Relaxed structures: Pnma Cr3C(010) on P21/c Ba3As14(011)

5 cells of Cr3C(010) on 1 of Ba3As14(011), with [10-1] along [100]; the film is strained by +3.0% and −2.1% in the plane and +0.2% along its normal. The learned potential PET-MAD placed the film on the substrate, for up to three pairs of terminations. DFT then relaxed up to 6 Å on each side of the interface, with the rest of the substrate held and the rest of the film rigid, and the same atoms of each slab alone.

The interface (84 As, 18 Ba, 40 C and 120 Cr atoms), relaxed in r2SCAN+rVV10:
262
Lattice="6.8782 0 0 -0.0321 16.9861 0 0 0 51.2" pbc="T T F"
As 0.935 2.496 6.84
As 6.225 3.963 7.743
Ba 5.627 0.561 8.534
As 2.517 2.473 8.661
As 2.819 4.842 9.149
As 0.55 5.484 9.271
As 4.036 14.015 9.439
As 6.305 14.516 9.955
As 6.264 3.521 10.271
As 2.713 15.902 10.353
As 1.05 1.833 10.527
Ba 4.675 7.217 10.607
As 2.138 9.656 10.793
As 4.324 0.286 11.51
As 2.906 13.703 11.601
Ba 0.035 12.002 12.124
As 5.963 15.636 12.114
Ba 3.437 3.44 12.195
As 0.784 8.171 12.161
As 3.747 10.268 12.446
As 2.487 6.639 12.929
As 4.502 14.097 13.328
As 0.342 3.552 13.787
As 5.644 5.343 13.842
As 4.06 8.203 13.892
Ba 2.04 16.484 13.873
As 0.395 9.339 14.265
As 6.089 1.526 14.637
As 2.634 10.098 14.696
As 0.81 13.596 14.981
As 3.85 2.163 15.234
As 4.247 4.534 15.678
Ba 1.287 6.468 15.942
As 6.145 15.043 16.138
As 0.637 2.857 16.208
Ba 5.495 11.432 16.404
As 2.536 13.365 16.668
As 2.932 15.737 17.113
As 5.972 4.304 17.366
As 4.148 7.801 17.651
As 0.693 16.374 17.709
As 6.387 8.561 18.081
Ba 4.742 1.416 18.474
As 2.722 9.697 18.454
As 1.138 12.557 18.505
As 6.44 14.348 18.559
As 2.221 3.756 18.923
As 4.265 11.233 19.491
As 3.017 7.592 19.838
As 0.823 2.243 20.242
Ba 6.846 5.967 20.228
As 5.991 9.69 20.213
Ba 3.391 14.46 20.228
As 3.797 4.341 20.617
As 2.549 0.7 20.964
As 4.593 8.177 21.532
As 0.342 14.571 21.896
As 4.092 2.236 22.001
Ba 2.072 10.517 21.981
As 5.644 16.363 21.95
As 0.427 3.373 22.374
As 6.089 12.545 22.746
As 2.666 4.132 22.804
As 0.842 7.629 23.089
As 3.85 13.182 23.343
As 4.247 15.554 23.787
Ba 1.319 0.501 24.051
As 6.177 9.076 24.247
As 0.637 13.877 24.317
Ba 5.527 5.465 24.513
As 2.567 7.399 24.777
As 2.964 9.771 25.221
As 5.972 15.323 25.474
As 4.18 1.835 25.759
As 0.725 10.407 25.818
As 6.419 2.594 26.19
As 2.754 3.731 26.563
As 1.17 6.59 26.614
Ba 4.742 12.435 26.583
As 6.472 8.382 26.668
As 1.218 12.949 27.319
As 4.233 5.291 27.627
As 2.407 15.069 27.707
As 2.963 1.548 27.87
Ba 6.512 0.026 28.287
As 5.947 3.729 28.276
Ba 3.344 8.495 28.464
As 1.817 11.389 29.101
As 4.152 14.56 29.174
As 6.29 10.918 29.421
As 4.548 2.166 29.545
Ba 1.972 4.213 29.978
As 6.198 8.388 30.332
Ba 0.491 13.976 30.35
As 1.189 0.739 31.626
As 6.51 6.262 31.64
As 2.486 7.337 31.627
As 4.936 3.956 31.748
As 3.744 10.112 31.658
As 3.602 14.148 31.675
As 5.093 16.789 31.651
As 6.705 10.923 31.873
Cr 4.833 7.867 32.55
Cr 0.349 8.624 32.606
Cr 3.399 0.988 32.936
Cr 5.947 1.954 32.895
Cr 4.514 12.235 32.913
Cr 0.299 4.266 33.037
Cr 3.187 5.448 33.019
Cr 2 11.123 32.98
Cr 5.722 14.598 32.961
Cr 1.739 15.726 33.033
Cr 1.299 2.201 33.603
Cr 1.14 6.564 33.587
Cr 2.682 8.907 33.576
Cr 5.245 9.992 33.631
Cr 6.628 16.753 33.596
Cr 3.851 3.202 33.721
Cr 5.372 5.62 33.698
Cr 6.76 12.434 33.691
Cr 2.41 13.392 33.662
Cr 3.977 15.765 33.654
Cr 1.907 4.455 34.848
Cr 3.443 6.813 34.844
Cr 6.026 7.836 34.783
C 1.203 8.202 34.842
Cr 0.664 10.121 34.751
Cr 4.678 1.029 34.866
C 6.739 1.401 34.86
C 2.858 1.902 34.919
Cr 6.189 3.372 34.897
C 0.097 5.352 34.926
C 4.226 8.741 34.901
Cr 3.262 11.208 34.863
C 5.319 11.606 34.884
C 1.447 12.097 34.918
Cr 4.749 13.566 34.893
Cr 0.488 14.6 34.857
C 2.564 14.983 34.939
C 5.581 15.529 34.926
Cr 2.012 16.966 34.885
C 3.969 4.804 34.959
Cr 1.089 6.634 36.136
Cr 1.287 2.148 36.15
Cr 3.838 3.205 36.194
Cr 5.412 5.574 36.184
Cr 2.635 8.93 36.154
Cr 5.236 10.014 36.161
Cr 6.765 12.313 36.167
Cr 2.434 13.394 36.172
Cr 4.011 15.738 36.178
Cr 6.582 16.811 36.16
Cr 3.292 0.958 36.901
Cr 5.861 2.029 36.893
Cr 0.539 4.361 36.894
Cr 3.1 5.454 36.886
Cr 4.655 7.761 36.876
Cr 0.342 8.855 36.865
Cr 1.89 11.137 36.886
Cr 4.46 12.231 36.887
Cr 6.03 14.549 36.893
Cr 1.7 15.638 36.894
Cr 0.976 0.8 38.162
C 4.292 2.236 38.162
C 0.448 2.761 38.165
Cr 2.492 3.21 38.164
Cr 5.097 4.197 38.162
C 1.535 5.634 38.162
C 4.568 6.158 38.165
Cr 6.612 6.607 38.164
Cr 2.339 7.594 38.162
C 5.655 9.031 38.162
C 1.81 9.555 38.165
Cr 3.854 10.004 38.164
Cr 6.46 10.991 38.162
C 2.897 12.428 38.162
C 5.931 12.952 38.165
Cr 1.097 13.401 38.164
Cr 3.702 14.389 38.162
C 0.14 15.825 38.162
C 3.173 16.35 38.165
Cr 5.217 16.799 38.164
Cr 3.258 0.971 39.445
Cr 5.881 2.008 39.443
Cr 0.5 4.368 39.445
Cr 3.123 5.405 39.443
Cr 4.621 7.765 39.445
Cr 0.366 8.803 39.443
Cr 1.863 11.162 39.445
Cr 4.486 12.2 39.443
Cr 5.984 14.56 39.445
Cr 1.729 15.597 39.443
Cr 1.277 2.138 40.169
Cr 3.906 3.178 40.172
Cr 5.398 5.535 40.169
Cr 1.149 6.575 40.172
Cr 2.64 8.932 40.169
Cr 5.269 9.973 40.172
Cr 6.761 12.33 40.169
Cr 2.511 13.37 40.172
Cr 4.003 15.727 40.169
Cr 6.632 16.767 40.172
C 6.7 1.401 41.441
C 2.874 1.879 41.442
C 3.942 4.798 41.441
C 0.116 5.276 41.442
C 1.184 8.195 41.441
C 4.237 8.673 41.442
C 5.305 11.592 41.441
C 1.479 12.071 41.442
C 2.547 14.99 41.441
C 5.599 15.468 41.442
Cr 4.673 0.988 41.476
Cr 6.194 3.355 41.486
Cr 1.915 4.385 41.476
Cr 3.436 6.753 41.486
Cr 6.035 7.782 41.476
Cr 0.678 10.15 41.486
Cr 3.278 11.179 41.476
Cr 4.799 13.547 41.486
Cr 0.52 14.577 41.476
Cr 2.041 16.944 41.486
Cr 1.302 2.127 42.689
Cr 3.872 3.198 42.685
Cr 5.423 5.524 42.689
Cr 1.114 6.596 42.685
Cr 2.665 8.922 42.689
Cr 5.234 9.993 42.685
Cr 6.786 12.319 42.689
Cr 2.477 13.39 42.685
Cr 4.028 15.716 42.689
Cr 6.597 16.787 42.685
Cr 3.27 0.943 43.55
Cr 5.862 1.98 43.55
Cr 0.513 4.34 43.55
Cr 3.104 5.377 43.55
Cr 4.633 7.737 43.55
Cr 0.347 8.774 43.55
Cr 1.876 11.134 43.55
Cr 4.467 12.171 43.55
Cr 5.996 14.531 43.55
Cr 1.709 15.569 43.55
Cr 1.042 0.778 44.58
C 4.243 2.359 44.554
C 0.551 2.667 44.553
Cr 2.501 3.215 44.581
Cr 5.162 4.175 44.58
C 1.486 5.756 44.554
C 4.671 6.064 44.553
Cr 6.622 6.612 44.581
Cr 2.404 7.572 44.58
C 5.606 9.153 44.554
C 1.914 9.462 44.553
Cr 3.864 10.009 44.581
Cr 6.525 10.969 44.58
C 2.849 12.55 44.554
C 6.034 12.859 44.553
Cr 1.106 13.406 44.581
Cr 3.767 14.366 44.58
C 0.091 15.947 44.554
C 3.277 16.256 44.553
Cr 5.227 16.804 44.581

The strained slab of Pnma Cr3C(010) alone (40 C and 120 Cr atoms), relaxed in r2SCAN+rVV10:
160
Lattice="6.8782 0 0 -0.0321 16.9861 0 0 0 25.6" pbc="T T F"
Cr 3.136 0.858 7.018
Cr 5.469 2.209 7.01
Cr 0.38 4.255 7.018
Cr 2.711 5.607 7.01
Cr 4.499 7.652 7.018
Cr 6.832 9.003 7.01
Cr 1.741 11.05 7.018
Cr 4.074 12.402 7.01
Cr 5.862 14.447 7.018
Cr 1.316 15.798 7.01
Cr 0.942 2.08 7.603
Cr 3.472 3.198 7.6
Cr 5.063 5.477 7.603
Cr 0.714 6.595 7.6
Cr 2.305 8.874 7.602
Cr 4.835 9.993 7.6
Cr 6.425 12.272 7.603
Cr 2.076 13.39 7.6
Cr 3.668 15.669 7.603
Cr 6.197 16.787 7.6
Cr 4.306 0.983 8.809
Cr 5.836 3.335 8.794
Cr 1.548 4.379 8.809
Cr 3.078 6.732 8.795
Cr 5.669 7.778 8.809
Cr 0.321 10.129 8.795
Cr 2.911 11.174 8.808
Cr 4.44 13.527 8.795
Cr 0.153 14.571 8.809
Cr 1.683 16.924 8.795
C 6.365 1.373 8.882
C 2.503 1.892 8.885
C 3.607 4.771 8.882
C 6.624 5.289 8.885
C 0.85 8.167 8.882
C 3.866 8.686 8.885
C 4.97 11.565 8.882
C 1.108 12.083 8.885
C 2.212 14.962 8.882
C 5.229 15.481 8.885
Cr 0.935 2.121 10.126
Cr 3.513 3.182 10.129
Cr 5.056 5.519 10.125
Cr 0.755 6.579 10.129
Cr 2.298 8.916 10.126
Cr 4.876 9.977 10.129
Cr 6.418 12.313 10.126
Cr 2.118 13.374 10.129
Cr 3.661 15.71 10.126
Cr 6.239 16.771 10.129
Cr 2.942 0.934 10.875
Cr 5.516 2.012 10.87
Cr 0.184 4.331 10.875
Cr 2.758 5.409 10.87
Cr 4.304 7.728 10.875
Cr 0 8.807 10.87
Cr 1.546 11.125 10.875
Cr 4.121 12.204 10.87
Cr 5.667 14.523 10.875
Cr 1.363 15.601 10.87
Cr 0.63 0.771 12.132
C 3.946 2.208 12.132
C 0.101 2.732 12.135
Cr 2.145 3.181 12.134
Cr 4.75 4.168 12.132
C 1.188 5.605 12.132
C 4.221 6.129 12.135
Cr 6.266 6.578 12.134
Cr 1.992 7.565 12.132
C 5.308 9.002 12.132
C 1.464 9.527 12.135
Cr 3.508 9.976 12.134
Cr 6.113 10.963 12.132
C 2.551 12.4 12.132
C 5.584 12.924 12.135
Cr 0.75 13.373 12.134
Cr 3.355 14.36 12.132
C 6.671 15.797 12.132
C 2.826 16.321 12.135
Cr 4.871 16.77 12.134
Cr 2.911 0.942 13.415
Cr 5.535 1.98 13.413
Cr 0.154 4.34 13.415
Cr 2.777 5.377 13.413
Cr 4.274 7.737 13.415
Cr 0.019 8.774 13.413
Cr 1.516 11.134 13.415
Cr 4.14 12.171 13.413
Cr 5.637 14.531 13.415
Cr 1.382 15.569 13.413
Cr 0.931 2.11 14.139
Cr 3.56 3.15 14.142
Cr 5.051 5.507 14.139
Cr 0.802 6.547 14.142
Cr 2.293 8.904 14.139
Cr 4.923 9.944 14.142
Cr 6.414 12.301 14.139
Cr 2.165 13.341 14.142
Cr 3.656 15.698 14.139
Cr 6.285 16.739 14.142
Cr 4.326 0.959 15.445
C 6.353 1.372 15.411
C 2.527 1.85 15.412
Cr 1.568 4.356 15.445
C 3.595 4.769 15.411
C 6.648 5.248 15.412
Cr 5.689 7.754 15.445
C 0.838 8.167 15.411
C 3.89 8.645 15.412
Cr 2.931 11.151 15.445
C 4.958 11.564 15.411
C 1.132 12.042 15.412
Cr 0.173 14.548 15.445
C 2.2 14.961 15.411
C 5.253 15.439 15.412
Cr 5.847 3.327 15.456
Cr 3.089 6.724 15.456
Cr 0.332 10.121 15.456
Cr 4.452 13.519 15.456
Cr 1.694 16.916 15.456
Cr 0.956 2.099 16.659
Cr 3.525 3.17 16.655
Cr 5.076 5.496 16.659
Cr 0.767 6.567 16.655
Cr 2.319 8.893 16.659
Cr 4.888 9.964 16.655
Cr 6.439 12.29 16.659
Cr 2.13 13.361 16.655
Cr 3.681 15.688 16.659
Cr 6.251 16.759 16.655
Cr 2.924 0.914 17.52
Cr 5.515 1.951 17.52
Cr 0.166 4.311 17.52
Cr 2.758 5.348 17.52
Cr 4.287 7.709 17.52
Cr 0 8.746 17.52
Cr 1.529 11.106 17.52
Cr 4.12 12.143 17.52
Cr 5.649 14.503 17.52
Cr 1.363 15.54 17.52
C 3.897 2.33 18.524
C 0.204 2.639 18.523
C 1.139 5.727 18.524
C 4.325 6.036 18.523
C 5.26 9.125 18.524
C 1.567 9.433 18.523
C 2.502 12.522 18.524
C 5.688 12.83 18.523
C 6.622 15.919 18.524
C 2.93 16.227 18.523
Cr 0.695 0.749 18.55
Cr 2.154 3.186 18.551
Cr 4.815 4.146 18.55
Cr 6.275 6.583 18.551
Cr 2.058 7.543 18.55
Cr 3.517 9.981 18.551
Cr 6.178 10.941 18.55
Cr 0.759 13.378 18.551
Cr 3.421 14.338 18.55
Cr 4.88 16.775 18.551

The interface (84 As, 18 Ba, 40 C and 120 Cr atoms), relaxed in r2SCAN+rVV10:
262
Lattice="6.8782 0 0 -0.0321 16.9861 0 0 0 51.84" pbc="T T F"
As 0.935 2.496 6.805
As 6.225 3.963 7.708
Ba 5.627 0.561 8.499
As 2.517 2.473 8.626
As 2.819 4.842 9.114
As 0.55 5.484 9.236
As 4.036 14.015 9.404
As 6.305 14.516 9.92
As 6.264 3.521 10.236
As 2.713 15.902 10.318
As 1.05 1.833 10.492
Ba 4.675 7.217 10.572
As 2.138 9.656 10.758
As 4.324 0.286 11.475
As 2.906 13.703 11.566
As 0.784 8.171 12.126
Ba 0.035 12.002 12.089
As 5.963 15.636 12.079
Ba 3.437 3.44 12.16
As 3.747 10.268 12.411
As 2.487 6.639 12.894
As 4.502 14.097 13.293
As 0.342 3.552 13.752
As 5.644 5.343 13.807
Ba 2.04 16.484 13.838
As 4.06 8.203 13.857
As 0.395 9.339 14.23
As 6.089 1.526 14.602
As 2.634 10.098 14.661
As 0.81 13.596 14.946
As 3.85 2.163 15.199
As 4.247 4.534 15.643
Ba 1.287 6.468 15.907
As 6.145 15.043 16.103
As 0.637 2.857 16.173
Ba 5.495 11.432 16.369
As 2.536 13.365 16.633
As 2.932 15.737 17.078
As 5.972 4.304 17.331
As 4.148 7.801 17.616
As 0.693 16.374 17.674
As 6.387 8.561 18.046
Ba 4.742 1.416 18.439
As 2.722 9.697 18.419
As 1.138 12.557 18.47
As 6.44 14.348 18.524
As 2.221 3.756 18.888
As 4.265 11.233 19.456
As 3.017 7.592 19.803
As 0.823 2.243 20.207
Ba 6.846 5.967 20.193
As 5.991 9.69 20.178
Ba 3.391 14.46 20.193
As 3.797 4.341 20.582
As 2.549 0.7 20.929
As 4.593 8.177 21.497
Ba 2.072 10.517 21.946
As 0.342 14.571 21.861
As 5.644 16.363 21.915
As 4.092 2.236 21.966
As 0.427 3.373 22.339
As 6.089 12.545 22.711
As 2.666 4.132 22.769
As 0.842 7.629 23.054
As 3.85 13.182 23.308
As 4.247 15.554 23.752
Ba 1.319 0.501 24.016
As 6.177 9.076 24.212
As 0.637 13.877 24.282
Ba 5.527 5.465 24.478
As 2.567 7.399 24.742
As 2.964 9.771 25.186
As 5.972 15.323 25.439
As 4.18 1.835 25.724
As 0.725 10.407 25.783
As 6.419 2.594 26.155
As 2.754 3.731 26.528
Ba 4.742 12.435 26.548
As 1.17 6.59 26.578
As 6.472 8.382 26.633
As 4.324 5.219 27.595
As 1.554 12.874 27.561
As 2.998 1.547 27.837
As 2.599 15.04 28.137
Ba 6.742 0.001 28.314
As 5.957 3.601 28.348
Ba 4.009 8.333 28.927
As 2.609 11.345 29.143
As 0.748 7.586 29.24
As 0.53 10.049 29.273
As 4.571 14.701 29.341
As 4.542 2.01 29.608
Ba 2.138 4.325 29.965
Ba 0.314 13.31 30.453
As 0.116 6.329 31.896
As 3.058 6.989 31.927
As 4.388 9.624 31.937
As 0.415 10.383 31.908
As 4.548 15.439 31.921
As 5.621 3.61 31.97
As 3.104 12.896 32.031
As 0.612 16.647 31.996
Cr 5.239 7.396 33.135
Cr 5.079 11.711 33.133
Cr 2.279 15.053 33.131
Cr 3.91 0.503 33.188
Cr 6.491 1.668 33.16
Cr 0.957 4.048 33.176
Cr 3.684 4.978 33.177
Cr 1.008 8.383 33.164
Cr 2.506 10.722 33.158
Cr 6.522 14.368 33.196
Cr 4.223 13.936 34.134
Cr 5.749 16.307 34.119
Cr 1.56 0.352 34.228
Cr 3.053 2.817 34.202
Cr 1.668 12.897 34.196
C 4.842 1.893 34.349
C 1.096 2.317 34.311
Cr 0.268 6.126 34.333
Cr 2.903 7.125 34.327
Cr 4.425 9.514 34.338
Cr 0.101 10.561 34.328
C 6.525 12.56 34.328
Cr 5.613 3.807 34.371
C 2.093 5.23 34.384
C 5.092 5.79 34.38
C 6.252 8.632 34.369
C 2.426 9.102 34.397
C 3.482 11.989 34.438
C 3.68 15.93 34.43
C 0.728 15.458 34.478
Cr 3.868 0.57 35.588
Cr 6.451 1.589 35.556
Cr 1.099 3.917 35.599
Cr 3.66 4.991 35.638
Cr 5.207 7.361 35.636
Cr 0.94 8.368 35.612
Cr 2.437 10.725 35.628
Cr 5.053 11.824 35.608
Cr 6.555 14.139 35.599
Cr 2.292 15.151 35.616
Cr 1.861 1.718 36.279
Cr 4.415 2.795 36.292
Cr 5.965 5.138 36.319
Cr 1.658 6.177 36.32
Cr 3.222 8.516 36.324
Cr 5.808 9.597 36.313
Cr 0.456 11.924 36.298
Cr 3.008 12.983 36.289
Cr 4.59 15.294 36.275
Cr 0.262 16.404 36.289
Cr 5.229 0.557 37.594
C 0.407 0.999 37.595
C 3.426 1.504 37.599
Cr 6.701 2.96 37.583
Cr 2.462 3.934 37.625
C 4.52 4.384 37.607
C 0.667 4.892 37.608
Cr 3.961 6.361 37.619
Cr 6.59 7.365 37.618
C 1.764 7.785 37.607
C 4.791 8.307 37.619
Cr 1.202 9.761 37.603
Cr 3.828 10.773 37.599
C 5.879 11.198 37.606
C 2.02 11.715 37.603
Cr 5.304 13.17 37.599
Cr 1.061 14.159 37.613
C 3.14 14.571 37.595
C 6.147 15.119 37.599
Cr 2.56 16.544 37.589
Cr 1.83 1.739 38.872
Cr 4.453 2.776 38.873
Cr 5.951 5.136 38.872
Cr 1.696 6.173 38.873
Cr 3.193 8.533 38.872
Cr 5.816 9.57 38.873
Cr 0.435 11.93 38.872
Cr 3.058 12.968 38.873
Cr 4.556 15.327 38.872
Cr 0.301 16.365 38.873
Cr 3.805 0.569 39.601
Cr 6.434 1.609 39.598
Cr 1.047 3.966 39.601
Cr 3.676 5.006 39.598
Cr 5.168 7.363 39.601
Cr 0.919 8.403 39.598
Cr 2.41 10.76 39.601
Cr 5.039 11.8 39.598
Cr 6.53 14.158 39.601
Cr 2.281 15.198 39.598
Cr 1.531 0.376 40.873
C 4.841 1.833 40.887
C 0.977 2.362 40.891
Cr 3.025 2.78 40.858
Cr 5.652 3.773 40.873
C 2.083 5.231 40.887
C 5.098 5.759 40.891
Cr 0.267 6.177 40.858
Cr 2.894 7.17 40.873
C 6.203 8.628 40.887
C 2.34 9.156 40.891
Cr 4.387 9.574 40.858
Cr 0.136 10.568 40.873
C 3.446 12.025 40.887
C 6.46 12.554 40.891
Cr 1.63 12.972 40.858
Cr 4.257 13.965 40.873
C 0.688 15.422 40.887
C 3.703 15.951 40.891
Cr 5.75 16.369 40.858
Cr 3.813 0.579 42.163
Cr 6.426 1.589 42.16
Cr 1.055 3.976 42.163
Cr 3.668 4.987 42.16
Cr 5.176 7.373 42.163
Cr 0.91 8.384 42.16
Cr 2.418 10.771 42.163
Cr 5.031 11.781 42.16
Cr 6.539 14.168 42.163
Cr 2.273 15.178 42.16
Cr 1.849 1.79 42.902
Cr 4.456 2.804 42.907
Cr 5.97 5.187 42.902
Cr 1.698 6.201 42.907
Cr 3.212 8.584 42.902
Cr 5.819 9.599 42.907
Cr 0.454 11.981 42.902
Cr 3.061 12.996 42.907
Cr 4.575 15.379 42.902
Cr 0.303 16.393 42.907
C 0.326 1.05 44.114
C 3.436 1.453 44.128
C 4.446 4.448 44.114
C 0.679 4.851 44.128
C 1.689 7.845 44.114
C 4.799 8.248 44.128
C 5.809 11.242 44.114
C 2.042 11.645 44.128
C 3.051 14.639 44.114
C 6.162 15.042 44.128
Cr 5.221 0.608 44.237
Cr 6.743 2.977 44.235
Cr 2.464 4.005 44.237
Cr 3.985 6.374 44.235
Cr 6.584 7.403 44.237
Cr 1.227 9.771 44.235
Cr 3.826 10.8 44.237
Cr 5.348 13.169 44.235
Cr 1.069 14.197 44.237
Cr 2.59 16.566 44.235
Cr 1.839 1.884 45.142
Cr 4.575 2.797 45.134
Cr 5.96 5.281 45.142
Cr 1.817 6.194 45.134
Cr 3.202 8.678 45.142
Cr 5.938 9.591 45.134
Cr 0.444 12.075 45.142
Cr 3.18 12.989 45.134
Cr 4.565 15.473 45.142
Cr 0.422 16.386 45.134

The strained slab of Pnma Cr3C(010) alone (40 C and 120 Cr atoms), relaxed in r2SCAN+rVV10:
160
Lattice="6.8782 0 0 -0.0321 16.9861 0 0 0 25.6" pbc="T T F"
Cr 0.766 3.772 6.847
Cr 3.701 5.162 6.847
Cr 6.66 14.196 6.848
Cr 3.792 0.433 6.945
Cr 6.354 1.562 6.881
Cr 5.223 7.318 6.911
Cr 0.823 8.317 6.913
Cr 2.248 10.663 6.922
Cr 4.719 11.579 6.85
Cr 2.163 15.159 6.906
Cr 1.4 0.353 7.841
Cr 5.559 3.791 7.831
Cr 2.806 7.033 7.827
Cr 4.322 9.475 7.826
Cr 6.83 10.613 7.84
Cr 1.46 12.892 7.824
Cr 4.311 13.859 7.841
Cr 5.707 16.259 7.832
C 4.691 1.978 7.86
Cr 2.937 2.882 7.851
C 2.051 5.031 7.901
Cr 0.268 6.021 7.85
C 6.235 12.558 7.908
C 1 2.259 8.003
C 5.172 5.703 8.035
C 6.124 8.751 7.98
C 2.397 8.995 7.951
C 3.264 12.091 7.967
C 3.773 15.75 7.953
C 0.622 15.493 8.061
Cr 3.775 0.518 9.133
Cr 6.293 1.579 9.182
Cr 0.992 3.886 9.233
Cr 3.6 5.004 9.243
Cr 5.149 7.339 9.203
Cr 0.841 8.345 9.171
Cr 2.331 10.672 9.182
Cr 4.878 11.727 9.206
Cr 6.52 14.09 9.248
Cr 2.238 15.117 9.195
Cr 1.744 1.673 9.904
Cr 4.307 2.747 9.888
Cr 5.895 5.103 9.932
Cr 1.578 6.129 9.917
Cr 3.115 8.46 9.901
Cr 5.716 9.551 9.924
Cr 0.322 11.875 9.91
Cr 2.905 12.925 9.895
Cr 4.498 15.275 9.902
Cr 0.182 16.357 9.925
Cr 5.131 0.523 11.205
C 0.3 0.962 11.213
C 3.326 1.467 11.195
Cr 6.602 2.923 11.203
Cr 2.383 3.904 11.227
C 4.446 4.336 11.203
C 0.583 4.853 11.223
Cr 3.889 6.327 11.209
Cr 6.502 7.332 11.209
C 1.672 7.739 11.205
C 4.689 8.277 11.21
Cr 1.121 9.715 11.195
Cr 3.724 10.697 11.205
C 5.769 11.156 11.216
C 1.921 11.658 11.201
Cr 5.199 13.124 11.213
Cr 0.993 14.119 11.214
C 3.052 14.532 11.203
C 6.062 15.062 11.216
Cr 2.477 16.516 11.183
Cr 1.737 1.697 12.478
Cr 4.361 2.734 12.48
Cr 5.858 5.094 12.478
Cr 1.603 6.131 12.48
Cr 3.1 8.491 12.478
Cr 5.723 9.529 12.48
Cr 0.343 11.888 12.478
Cr 2.966 12.926 12.48
Cr 4.463 15.286 12.478
Cr 0.208 16.323 12.48
Cr 3.712 0.527 13.207
Cr 6.341 1.567 13.204
Cr 0.955 3.924 13.207
Cr 3.584 4.964 13.204
Cr 5.075 7.321 13.207
Cr 0.826 8.361 13.204
Cr 2.317 10.718 13.207
Cr 4.946 11.759 13.204
Cr 6.438 14.116 13.207
Cr 2.189 15.156 13.204
Cr 1.438 0.334 14.48
C 4.748 1.792 14.494
C 0.884 2.32 14.498
Cr 2.932 2.738 14.465
Cr 5.559 3.732 14.48
C 1.99 5.189 14.494
C 5.005 5.717 14.498
Cr 0.174 6.135 14.465
Cr 2.801 7.129 14.48
C 6.111 8.586 14.494
C 2.247 9.115 14.498
Cr 4.295 9.533 14.465
Cr 0.044 10.526 14.48
C 3.353 11.983 14.494
C 6.368 12.512 14.498
Cr 1.537 12.93 14.465
Cr 4.164 13.923 14.48
C 0.595 15.381 14.494
C 3.61 15.909 14.498
Cr 5.657 16.327 14.465
Cr 3.72 0.537 15.769
Cr 6.333 1.548 15.766
Cr 0.963 3.934 15.769
Cr 3.575 4.945 15.766
Cr 5.083 7.332 15.769
Cr 0.818 8.342 15.766
Cr 2.325 10.729 15.769
Cr 4.938 11.739 15.766
Cr 6.446 14.126 15.769
Cr 2.18 15.136 15.766
Cr 1.756 1.748 16.509
Cr 4.363 2.762 16.514
Cr 5.877 5.145 16.509
Cr 1.605 6.159 16.514
Cr 3.119 8.542 16.509
Cr 5.726 9.557 16.514
Cr 0.362 11.939 16.509
Cr 2.968 12.954 16.514
Cr 4.482 15.337 16.509
Cr 0.211 16.351 16.514
C 0.233 1.009 17.721
C 3.344 1.412 17.735
C 4.354 4.406 17.721
C 0.586 4.809 17.735
C 1.596 7.803 17.721
C 4.707 8.206 17.735
C 5.717 11.2 17.721
C 1.949 11.603 17.735
C 2.959 14.597 17.721
C 6.069 15.001 17.735
Cr 5.129 0.567 17.844
Cr 6.65 2.935 17.842
Cr 2.371 3.964 17.844
Cr 3.892 6.332 17.842
Cr 6.491 7.361 17.844
Cr 1.135 9.73 17.842
Cr 3.734 10.758 17.844
Cr 5.255 13.127 17.842
Cr 0.976 14.155 17.844
Cr 2.498 16.524 17.842
Cr 1.746 1.842 18.748
Cr 4.482 2.755 18.741
Cr 5.867 5.239 18.748
Cr 1.724 6.152 18.741
Cr 3.109 8.636 18.748
Cr 5.845 9.55 18.741
Cr 0.351 12.034 18.748
Cr 3.087 12.947 18.741
Cr 4.472 15.431 18.748
Cr 0.33 16.344 18.741
